Cubic CuPbSb from first principles

CuPbSb was modelled from AuSnSb (P213; itself a constructed crystal) by replacing Sn by Ge, then replacing Au by Cu, then replacing Ge by Pb.

The geometry is from r2SCAN (our DFT code, 500 eV cutoff) under symmetry constraints. Values from the hybrid HSE06 (our DFT code), PBEsol (our DFT code) and the machine-learned potential MACE-MPA-0 follow a separate relaxation.

Computing times, on virtual CPUs of a shared AMD EPYC server
Method | k-points | One run
r2SCAN (our DFT code) | 5×5×5 | 62 s on 1 CPU
PBEsol (our DFT code) | 5×5×5 | 28 s on 1 CPU
LAK (VASP) | 5×5×5 | not given
mBEEF (VASP) | 5×5×5 | not given
HSE06 (our DFT code) | 5×5×5 | 62 s on 8 CPUs
MACE-MPA-0 | n/a | under 1 s on 1 CPU
One run is the wall time to compute the 12-atom cell from scratch, at fixed geometry with those k-points, plus any analysis of its bands, orbitals and charges, which differs between methods.

HSE06 tends to make a metal's bands too wide and its moments too large, so a GGA is often nearer to measurement. The density of states is a broadened average over interpolated bands, and can be 20% or more from the value at the Fermi level itself.

data_CuPbSb
_symmetry_space_group_name_H-M 'P213'
_symmetry_Int_Tables_number 198
_cell_length_a 6.596
_cell_length_b 6.596
_cell_length_c 6.596
_cell_angle_alpha 90
_cell_angle_beta 90
_cell_angle_gamma 90
loop_
_atom_site_label
_atom_site_fract_x
_atom_site_fract_y
_atom_site_fract_z
Pb1 0.3669 0.3669 0.3669
Sb1 0.1428 0.8572 0.3572
Cu1 0.0202 0.0202 0.0202

Formation energy (eV/atom): r2SCAN gives 0.116, HSE06 gives 0.112, PBEsol gives 0.117, MACE-MPA-0 gives 0.080
Volume per atom (Å³): r2SCAN gives 23.91, HSE06 gives 24.31, PBEsol gives 23.11, MACE-MPA-0 gives 24.66
Bulk modulus (GPa): PBEsol gives 63, MACE-MPA-0 gives 52
Density of states within 0.4 eV of E_F (states/eV per atom): r2SCAN gives 0.52, HSE06 gives 0.41, PBEsol gives 0.53

It has no band gap in r2SCAN. It has none in HSE06 either.

At 0 K, r2SCAN finds no imaginary vibration at the zone centre, though HSE06 finds almost no stiffness against one strain. In r2SCAN it is unstable against its elements.